Relaxed structures from a DFT study of interstitial O in amorphous In-Ga-Zn oxide (In:Ga:Zn = 1:1:2)

They can include metastable forms and reference structures, such as a clean host or a free molecule. Learned potentials proposed many of the starting structures, and made any amorphous part.

A periodic cell (Ga18In18O91Zn36, charge -2), relaxed in HSE06:
163
Lattice="12.6079 0 0 0 12.6079 0 0 0 12.6079" pbc="T T T"
O 1.642 6.157 0.049
O 9.841 0.14 0.148
Zn 5.328 11.914 0.149
O 3.298 11.975 0.144
O 10.98 9.684 0.196
O 5.104 9.782 0.17
Zn 7.451 3.336 0.253
O 11.592 6.895 0.335
O 8.195 9.361 0.298
O 1.488 10.021 0.424
In 9.722 7.893 0.638
O 8.261 6.37 0.683
O 2.581 3.261 0.797
O 7.209 11.929 0.757
Zn 11.709 0.392 0.924
In 2.622 1.122 0.995
Ga 6.346 6.416 0.984
Zn 2.926 6.834 1.26
Ga 12.475 9.896 1.257
Zn 3.445 10.217 1.344
Ga 8.435 0.525 1.45
Ga 10.755 3.749 1.391
O 12.545 4.373 1.389
Ga 0.264 6.185 1.392
Zn 6.725 9.974 1.463
O 6.67 4.642 1.566
O 4.576 1.528 1.711
O 8.139 2.285 1.673
O 11.339 2.07 1.841
In 4.638 3.722 1.839
O 4.489 5.947 1.868
O 12.141 11.475 2.111
O 6.296 7.848 2.18
O 3.289 8.45 2.377
Zn 8.248 5.326 2.505
O 10.016 4.803 2.631
O 12.502 8.633 2.563
In 0.996 3.164 2.707
O 9.567 8.152 2.692
O 4.583 11.202 2.694
O 1.483 1.156 2.784
O 1.482 6.362 2.781
O 9.436 0.035 2.901
Ga 4.941 0.356 3.131
Ga 4.738 7.528 3.209
Zn 1.607 8.291 3.426
O 7.278 10.237 3.353
Zn 7.292 2.321 3.487
O 2.897 3.697 3.451
O 6.673 0.5 3.642
In 10.505 1.664 3.737
O 5.643 3.361 3.765
In 7.713 8.271 3.773
Ga 11.018 8.369 3.755
Ga 12.198 11.303 3.943
Zn 8.153 11.817 4.053
O 12.053 3.343 4.163
Zn 2.534 5.431 4.178
O 7.557 6.124 4.217
Zn 10.886 4.957 4.289
Zn 5.52 10.537 4.34
Ga 1.877 0.501 4.522
O 3.727 0.765 4.497
O 8.899 2.72 4.465
O 11.526 6.788 4.511
O 5.436 8.6 4.605
O 1.366 11.317 4.562
O 11.733 0.285 4.682
O 4.274 6.315 4.67
O 11.244 9.919 4.743
Zn 3.95 2.651 4.802
In 5.929 4.951 5.066
O 1.603 8.327 5.312
O 8.988 8.303 5.41
O 1.54 1.835 5.831
O 1.347 5.026 5.764
O 8.931 11.685 5.852
In 0.351 6.855 5.99
O 5.674 11.532 5.992
In 12.587 3.182 6.135
O 10.152 4.798 6.095
In 8.821 6.384 6.058
Zn 1.845 10.123 6.134
Zn 9.828 9.895 6.202
O 4.549 3.815 6.263
Zn 10.663 12.571 6.276
In 4.501 7.906 6.362
In 8.835 3.068 6.505
O 10.755 1.906 6.563
O 7.268 4.917 6.695
Zn 7.271 12.46 6.716
O 7.268 1.764 6.906
Zn 3.028 4.85 6.915
O 3.687 9.735 6.865
Ga 4.222 11.864 7.062
O 2.247 11.934 7.268
Zn 5.577 2.469 7.444
O 6.369 7.816 7.398
O 4.224 1.097 7.494
O 3.185 6.718 7.483
O 11.753 6.928 7.62
In 2.222 1.474 7.837
O 11.14 11.38 7.763
Zn 7.333 9.347 7.952
O 12.139 3.752 8.064
O 9.32 9.41 8.08
O 1.173 9.575 8.124
Zn 10.62 5.138 8.198
O 9.004 6.487 8.17
O 2.416 3.642 8.309
O 7.577 11.284 8.359
O 9.362 3.42 8.545
In 6.985 6.08 8.49
In 10.961 1.897 8.65
Zn 0.396 7.942 8.686
In 0.44 11.495 8.724
O 0.367 1.006 8.808
O 4.608 11.314 8.838
Ga 9.473 11.264 8.803
In 3.131 9.846 8.917
Zn 10.077 7.856 9.05
Zn 0.88 4.558 9.159
O 9.573 0.452 9.284
O 5.167 5.807 9.347
O 5.714 2.987 9.372
Zn 7.815 3.281 9.625
In 3.238 6.52 9.578
Zn 3.773 3.232 9.703
O 1.161 6.422 9.729
Zn 6.306 11.342 9.778
Zn 3.771 0.018 10.142
O 11.73 8.423 10.091
O 2.755 1.633 10.16
O 11.044 5.37 10.2
O 6.469 9.34 10.196
O 2.274 11.331 10.164
O 3.683 8.418 10.323
O 7.439 5.088 10.428
O 9.518 10.511 10.577
Zn 0.777 1.632 10.725
O 11.256 2.09 10.752
O 12.426 11.24 10.775
O 3.429 4.81 10.906
O 5.559 0.073 10.984
Zn 5.975 1.917 11.033
Ga 5.56 5.056 11.004
O 9.37 7.549 10.998
Zn 8.146 8.981 10.966
Ga 11.238 9.915 10.993
Zn 9.495 1.108 11.104
O 0.677 3.734 11.067
Ga 11.367 3.856 11.135
Zn 12.174 6.756 11.076
O 7.915 2.236 11.273
Ga 5.215 8.599 11.364
Zn 8.995 5.69 11.465
Ga 1.502 11.437 11.829
O 5.566 6.81 11.943
O 5.506 3.558 12.141
Ga 2.057 4.433 12.096
O 0.853 0.556 12.431
O 10.027 4.109 12.374
Zn 9.106 10.996 12.573
